Relaxed structures from a DFT study of a Si dangling bond (backed by three Si, a model of the Pb1 centre) near the interface of SiO2 on Si(001)

They can include metastable forms and reference structures, such as a clean host or a free molecule. Learned potentials proposed many of the starting structures, and made any amorphous part.

A reaction's end (FH7O86Si166), relaxed in HSE06:
260
Lattice="12.1738 0 0 0 12.1738 0 -0.3008 0.1299 29.8115" pbc="T T T"
O 0.952 8.326 0.046
Si 9.407 11.28 0.146
O 6.031 5.926 0.192
O 3.836 1.363 0.268
Si 2.448 8.957 0.405
O 10.462 10.122 0.514
Si 2.279 0.92 0.571
Si 5.309 1.909 0.742
Si 4.497 5.507 0.669
Si 7.486 6.586 0.711
Si 11.714 7.68 0.667
Si 7.158 10.623 0.724
Si 11.923 3.91 0.777
Si 9.579 3.294 0.937
O 9.923 0.337 1.039
Si 2.332 10.978 1.709
Si 3.534 7.337 1.811
Si 7.206 8.583 1.944
Si 6.127 0.101 2.016
Si 1.13 2.429 1.982
Si 12.109 5.873 2.015
Si 10.92 9.442 1.956
Si 4.82 3.714 2.115
Si 8.444 4.966 2.089
Si 9.685 1.408 2.254
Si 5.327 8.009 3.25
Si 0.531 10.416 3.195
Si 4.173 11.557 3.187
Si 1.786 6.645 3.266
Si 9.041 9.105 3.346
Si 2.921 3.13 3.356
Si 6.652 4.286 3.435
Si 10.27 5.558 3.429
Si 7.838 0.702 3.487
Si 11.601 1.786 3.484
Si 3.547 1.214 4.597
Si 1.142 8.546 4.56
Si 10.893 3.681 4.726
Si 2.374 4.924 4.74
Si 5.997 6.184 4.656
Si 4.759 9.797 4.651
Si 8.454 10.961 4.701
Si 7.218 2.495 4.823
Si 9.659 7.356 4.779
Si -0.039 12.107 4.75
Si 1.784 0.607 6.047
Si 5.34 1.834 6.041
Si 11.534 7.977 6.033
Si 2.939 9.153 5.993
Si 6.6 10.368 6.03
Si 9.078 3.081 6.106
Si 0.535 4.312 6.069
Si 4.21 5.532 6.054
Si 7.806 6.742 6.072
Si 10.272 11.556 6.072
Si 9.676 1.231 7.414
Si 1.15 2.458 7.386
Si 4.782 3.679 7.394
Si 8.436 4.913 7.428
Si -0.068 6.141 7.405
Si 3.574 7.353 7.394
Si 7.211 8.561 7.424
Si 10.89 9.756 7.436
Si 2.364 10.962 7.399
Si 5.992 12.195 7.393
Si 7.828 0.639 8.744
Si 11.5 1.862 8.755
Si 2.964 3.08 8.751
Si 6.606 4.276 8.765
Si 10.276 5.528 8.76
Si 1.758 6.729 8.758
Si 5.394 7.94 8.779
Si 9.049 9.145 8.782
Si 0.537 10.395 8.773
Si 4.178 11.574 8.759
Si -0.071 0.057 10.124
Si 3.566 1.247 10.099
Si 7.236 2.461 10.118
Si 10.9 3.697 10.112
Si 2.375 4.9 10.117
Si 5.99 6.094 10.138
Si 9.64 7.307 10.144
Si 1.127 8.549 10.101
Si 4.789 9.767 10.124
Si 8.44 10.999 10.106
Si 5.395 1.848 11.447
Si 2.951 9.139 11.445
Si 1.749 0.665 11.485
Si 9.065 3.105 11.467
Si 0.57 4.277 11.474
Si 4.172 5.496 11.521
Si 7.818 6.678 11.511
Si 11.482 7.928 11.462
Si 6.614 10.399 11.463
Si 10.262 11.63 11.458
Si 9.681 1.301 12.821
Si 4.806 3.639 12.848
Si -0.032 6.102 12.808
Si 7.19 8.55 12.783
Si 10.834 9.77 12.765
Si 2.333 10.963 12.765
Si 6 12.227 12.825
Si 1.188 2.486 12.893
Si 8.446 4.863 12.918
Si 3.533 7.348 12.851
Si 8.991 9.202 14.11
Si 0.502 10.325 14.085
Si 4.142 11.557 14.12
Si 7.83 0.752 14.158
Si 11.497 1.904 14.209
Si 10.357 5.509 14.18
Si 1.738 6.696 14.244
Si 5.375 7.981 14.156
Si 3.051 3.014 14.285
Si 6.577 4.224 14.275
Si 9.721 7.404 15.418
Si 8.373 11.069 15.428
Si -0.099 12.152 15.412
Si 5.976 6.165 15.478
Si 4.775 9.788 15.532
Si 3.591 1.099 15.617
Si 10.923 3.713 15.632
Si 2.504 4.895 15.597
Si 1.054 8.545 15.55
Si 7.145 2.392 15.744
Si 7.944 6.596 16.632
Si 10.284 11.432 16.714
Si 1.778 0.1 16.796
Si 2.837 9.354 16.805
Si 6.439 10.93 16.759
Si 8.884 3.56 16.877
Si 0.684 4.32 16.924
Si 11.252 8.456 16.872
Si 5.533 1.042 16.989
Si 4.309 5.574 17.003
O 8.291 5.07 17.106
O 10.739 9.951 17.237
O 2.328 10.82 17.305
O 0.402 5.768 17.608
H 4.797 4.348 17.702
H 10.041 0.137 17.887
O 7.848 7.634 17.885
O 3.086 8.422 18.141
O 1.27 0.759 18.194
O 1.052 3.337 18.172
O 6.877 10.159 18.152
O 9.212 3.112 18.418
O 11.341 7.834 18.377
Si 4.154 7.3 18.64
Si 11.701 6.34 18.835
Si 7.033 8.681 18.795
Si 1.587 2.087 19.037
O 10.365 5.463 18.977
O 5.548 8.068 18.951
Si 4.603 1.332 19.198
O 3.197 2.183 19.232
Si 9.662 4.148 19.588
O 4.311 12.015 19.803
O 3.723 6.717 20.116
O 5.63 2.109 20.181
O 0.393 6.331 20.177
O 7.846 8.828 20.179
O 0.781 1.976 20.436
O 8.405 4.643 20.443
O 10.755 3.402 20.474
H 2.119 11.011 20.602
O 6.075 5.726 20.796
O 10.588 0.87 21.143
O 7.998 1.456 21.09
H 2.394 7.953 21.07
O 8.729 11.142 21.13
Si 3.453 11.393 21.058
Si 11.533 2.194 21.173
Si 4.705 6.358 21.377
Si 6.548 2.018 21.507
Si 7.266 4.919 21.526
Si 8.122 9.696 21.514
Si 9.113 0.435 21.66
Si 0.525 6.953 21.656
O 1.699 8.054 21.726
O 4.2 10.104 21.683
O 6.719 3.51 22.1
O 11.312 7.656 22.06
O 3.346 0.359 22.205
O 5.05 7.702 22.188
O 4 5.242 22.301
O 6.715 9.817 22.283
O 9.181 9.02 22.505
O 5.854 1.079 22.637
O 0.784 5.694 22.635
Si 5.234 9.258 22.575
O 11.77 2.658 22.702
O 7.763 5.815 22.779
Si 4.33 1.147 23.206
O 3.899 2.695 23.161
O 9.967 4.578 23.202
Si 10.373 8.233 23.223
O 9.031 0.524 23.276
Si 3.874 4.242 23.565
Si 10.999 3.513 23.837
Si 8.946 5.641 23.868
O 9.716 7.035 24.098
Si 1.075 5.308 24.165
O 11.259 9.145 24.229
O 4.999 9.426 24.172
O 2.456 4.51 24.271
O 11.294 0.251 24.48
Si 9.844 0.942 24.599
O 4.231 0.475 24.682
O 10.093 2.529 24.735
O -0.086 4.317 24.716
O 5.038 4.534 24.657
O 1.133 6.655 25.033
O 1.681 12.031 24.956
O 4.795 7.065 25.153
O 8.396 5.101 25.279
Si 5.42 8.524 25.452
O 7.041 8.51 25.642
Si 0.213 12.162 25.623
Si 3.068 0.135 25.754
Si 11.171 9.368 25.839
O 9.074 0.47 25.913
Si 4.941 5.621 25.851
O 9.585 9.403 26.121
O -0.247 10.742 26.292
Si 1.119 7.373 26.474
O 2.241 8.534 26.476
O 0.309 1.301 26.608
O 11.862 8.126 26.634
Si 8.068 9.275 26.643
O 2.901 1.423 26.728
O 6.277 5.738 26.735
O 3.259 11.037 26.72
Si 7.749 5.081 26.752
O 3.682 5.226 26.764
O 4.769 9.027 26.844
O 7.483 10.773 26.809
O 7.461 3.573 27.231
Si 3.276 9.513 27.236
Si 8.291 12.112 27.2
Si 1.556 1.934 27.477
O 1.74 3.557 27.634
O 1.411 6.218 27.592
O 7.298 1.058 27.779
Si 2.489 5.004 27.817
O 8.721 5.905 27.757
O 8.159 8.492 28.055
Si 7.299 2.527 28.441
O 9.325 11.737 28.387
Si 8.727 7.163 28.806
O 2.926 9.428 28.815
O 1.3 1.226 28.912
H 5.415 8.669 29.063
H -0.155 4.274 29.179
F 5.979 10.692 29.184
O 5.913 2.589 29.292
O 3.185 5.147 29.276
O 8.569 2.821 29.389
O 10.248 7.43 29.359
H 5.156 8.076 29.421

A reaction's end (FH5O86Si166), relaxed in HSE06:
258
Lattice="12.1738 0 0 0 12.1738 0 -0.3008 0.1299 29.8115" pbc="T T T"
O 0.965 8.332 0.04
O 5.981 6.084 0.133
Si 9.373 11.263 0.132
O 3.826 1.378 0.258
Si 2.463 8.954 0.418
O 10.437 10.119 0.517
Si 2.274 0.925 0.569
Si 4.49 5.562 0.647
Si 5.304 1.921 0.723
Si 7.468 6.628 0.692
Si 11.724 7.687 0.658
Si 7.124 10.579 0.702
Si 11.914 3.914 0.769
Si 9.568 3.299 0.926
O 9.866 0.331 1.021
Si 2.33 10.982 1.704
Si 3.52 7.344 1.837
Si 6.114 0.092 1.977
Si 1.123 2.436 1.974
Si 12.102 5.878 2.008
Si 7.204 8.586 1.971
Si 10.917 9.442 1.951
Si 4.826 3.744 2.079
Si 8.418 4.979 2.059
Si 9.666 1.405 2.24
Si 0.526 10.42 3.188
Si 4.171 11.562 3.176
Si 2.927 3.147 3.33
Si 1.77 6.645 3.275
Si 5.32 8.008 3.264
Si 6.645 4.291 3.424
Si 10.251 5.563 3.408
Si 9.047 9.104 3.354
Si 7.819 0.694 3.466
Si 11.589 1.783 3.466
Si 3.545 1.226 4.579
Si 1.131 8.551 4.56
Si 4.753 9.805 4.65
Si 10.878 3.682 4.704
Si 2.368 4.921 4.736
Si 5.991 6.18 4.659
Si 8.447 10.965 4.696
Si -0.046 12.111 4.741
Si 7.205 2.491 4.806
Si 9.653 7.349 4.779
Si 1.781 0.615 6.032
Si 5.332 1.837 6.032
Si 11.526 7.976 6.032
Si 2.931 9.158 5.99
Si 6.595 10.37 6.027
Si 9.068 3.078 6.089
Si 0.522 4.309 6.055
Si 4.202 5.531 6.053
Si 7.8 6.74 6.071
Si 10.266 11.56 6.066
Si 9.669 1.234 7.407
Si 1.141 2.459 7.376
Si 4.776 3.678 7.391
Si 8.43 4.908 7.421
Si -0.073 6.138 7.397
Si 3.567 7.355 7.389
Si 7.205 8.562 7.42
Si 10.881 9.758 7.431
Si 2.357 10.97 7.391
Si 5.985 12.199 7.387
Si 7.822 0.642 8.738
Si 11.493 1.862 8.748
Si 2.955 3.08 8.745
Si 6.6 4.274 8.761
Si 10.271 5.525 8.753
Si 1.752 6.728 8.753
Si 5.388 7.94 8.774
Si 9.043 9.146 8.778
Si 0.531 10.398 8.765
Si 4.171 11.576 8.753
Si -0.077 0.058 10.119
Si 3.559 1.248 10.094
Si 7.231 2.461 10.115
Si 10.896 3.696 10.108
Si 2.37 4.9 10.113
Si 5.986 6.094 10.134
Si 9.635 7.306 10.137
Si 1.121 8.55 10.094
Si 4.783 9.769 10.118
Si 8.434 11.001 10.101
Si 5.389 1.848 11.444
Si 2.946 9.139 11.44
Si 1.743 0.664 11.48
Si 9.06 3.105 11.464
Si 0.566 4.277 11.47
Si 4.167 5.496 11.517
Si 7.813 6.677 11.506
Si 11.477 7.928 11.455
Si 6.609 10.4 11.458
Si 10.256 11.63 11.454
Si 9.677 1.3 12.817
Si 4.803 3.639 12.845
Si -0.036 6.103 12.803
Si 3.529 7.348 12.846
Si 7.185 8.55 12.778
Si 10.83 9.769 12.76
Si 2.328 10.963 12.761
Si 5.995 12.227 12.822
Si 1.184 2.486 12.889
Si 8.442 4.863 12.915
Si 8.987 9.201 14.106
Si 0.498 10.324 14.081
Si 4.138 11.555 14.117
Si 7.826 0.752 14.155
Si 11.493 1.903 14.206
Si 10.354 5.509 14.177
Si 1.734 6.696 14.24
Si 5.371 7.98 14.152
Si 3.048 3.013 14.282
Si 6.573 4.224 14.274
Si 9.717 7.404 15.415
Si 8.37 11.068 15.423
Si -0.102 12.151 15.408
Si 5.974 6.166 15.477
Si 1.052 8.544 15.547
Si 4.772 9.786 15.529
Si 3.589 1.098 15.615
Si 10.921 3.712 15.629
Si 2.502 4.895 15.594
Si 7.142 2.391 15.743
Si 7.941 6.597 16.633
Si 10.281 11.431 16.71
Si 1.776 0.097 16.793
Si 2.835 9.352 16.804
Si 6.438 10.928 16.755
Si 8.883 3.56 16.876
Si 0.683 4.318 16.92
Si 11.25 8.456 16.867
Si 5.531 1.039 16.99
Si 4.306 5.573 17.003
O 8.29 5.071 17.105
O 10.736 9.951 17.233
O 2.326 10.818 17.303
O 0.398 5.766 17.602
H 4.795 4.346 17.699
H 10.038 0.137 17.883
O 7.848 7.634 17.888
O 3.084 8.418 18.14
O 6.877 10.158 18.149
O 1.269 0.758 18.19
O 1.056 3.336 18.169
O 9.213 3.112 18.416
O 11.339 7.834 18.373
Si 4.154 7.298 18.642
Si 11.701 6.34 18.832
Si 7.032 8.682 18.795
O 5.547 8.069 18.948
Si 1.589 2.085 19.034
O 10.364 5.464 18.979
Si 4.604 1.325 19.203
O 3.199 2.178 19.231
Si 9.664 4.147 19.587
O 4.311 12.01 19.813
O 3.728 6.715 20.12
O 5.631 2.102 20.185
O 0.399 6.332 20.169
O 7.84 8.834 20.181
O 0.784 1.975 20.434
O 8.408 4.638 20.445
O 10.759 3.402 20.47
H 2.124 11 20.615
O 6.082 5.729 20.796
O 10.592 0.871 21.141
O 8.002 1.46 21.098
H 2.406 7.959 21.063
O 8.724 11.146 21.136
Si 3.457 11.386 21.07
Si 11.537 2.194 21.171
Si 4.711 6.354 21.379
Si 6.548 2.017 21.512
Si 7.269 4.918 21.528
Si 8.122 9.697 21.519
Si 0.535 6.96 21.646
Si 9.117 0.437 21.663
O 1.704 8.066 21.71
O 4.209 10.1 21.696
O 6.716 3.511 22.102
O 11.322 7.661 22.052
O 3.35 0.348 22.22
O 5.052 7.697 22.195
O 4.012 5.231 22.301
O 6.721 9.808 22.3
O 9.19 9.021 22.5
O 5.857 1.077 22.644
O 0.8 5.704 22.627
Si 5.238 9.251 22.59
O 11.779 2.662 22.698
O 7.768 5.813 22.78
Si 4.334 1.137 23.219
O 3.895 2.683 23.17
O 9.97 4.573 23.201
Si 10.384 8.235 23.216
O 9.048 0.527 23.279
Si 3.881 4.233 23.566
Si 11.011 3.517 23.836
Si 8.955 5.642 23.865
O 9.73 7.035 24.089
Si 1.088 5.321 24.158
O 11.27 9.148 24.223
O 5.002 9.414 24.19
O 2.464 4.513 24.269
O 11.317 0.248 24.477
Si 9.867 0.941 24.599
O 4.244 0.463 24.695
O 10.117 2.528 24.74
O -0.078 4.334 24.708
O 5.045 4.513 24.66
O 1.156 6.671 25.022
O 1.705 11.993 24.985
O 4.81 7.045 25.139
O 8.409 5.11 25.28
Si 5.435 8.499 25.459
O 7.058 8.493 25.63
Si 0.23 12.151 25.625
Si 4.948 5.606 25.85
Si 11.178 9.367 25.834
Si 3.094 12.277 25.778
O 9.092 0.469 25.911
O 9.591 9.401 26.11
O -0.248 10.74 26.297
Si 1.131 7.375 26.471
O 2.259 8.529 26.509
O 0.326 1.299 26.598
O 11.873 8.125 26.625
Si 8.074 9.271 26.63
O 6.283 5.726 26.737
O 3.316 11.005 26.74
O 2.917 1.391 26.752
Si 7.758 5.078 26.751
O 3.687 5.22 26.761
O 7.483 10.769 26.789
O 4.806 8.964 26.875
O 7.475 3.563 27.214
Si 8.295 12.105 27.186
Si 3.324 9.481 27.266
Si 1.568 1.923 27.479
O 1.758 3.544 27.635
O 1.402 6.201 27.575
O 7.298 1.047 27.769
Si 2.49 5.001 27.81
O 8.72 5.9 27.767
O 8.169 8.495 28.044
Si 7.301 2.521 28.425
O 9.319 11.719 28.376
Si 8.734 7.171 28.802
O 1.289 1.218 28.912
O 2.998 9.38 28.85
H -0.164 4.277 29.17
F 5.922 10.492 29.198
O 5.91 2.592 29.268
O 3.175 5.173 29.271
O 8.566 2.817 29.378
O 10.258 7.434 29.351
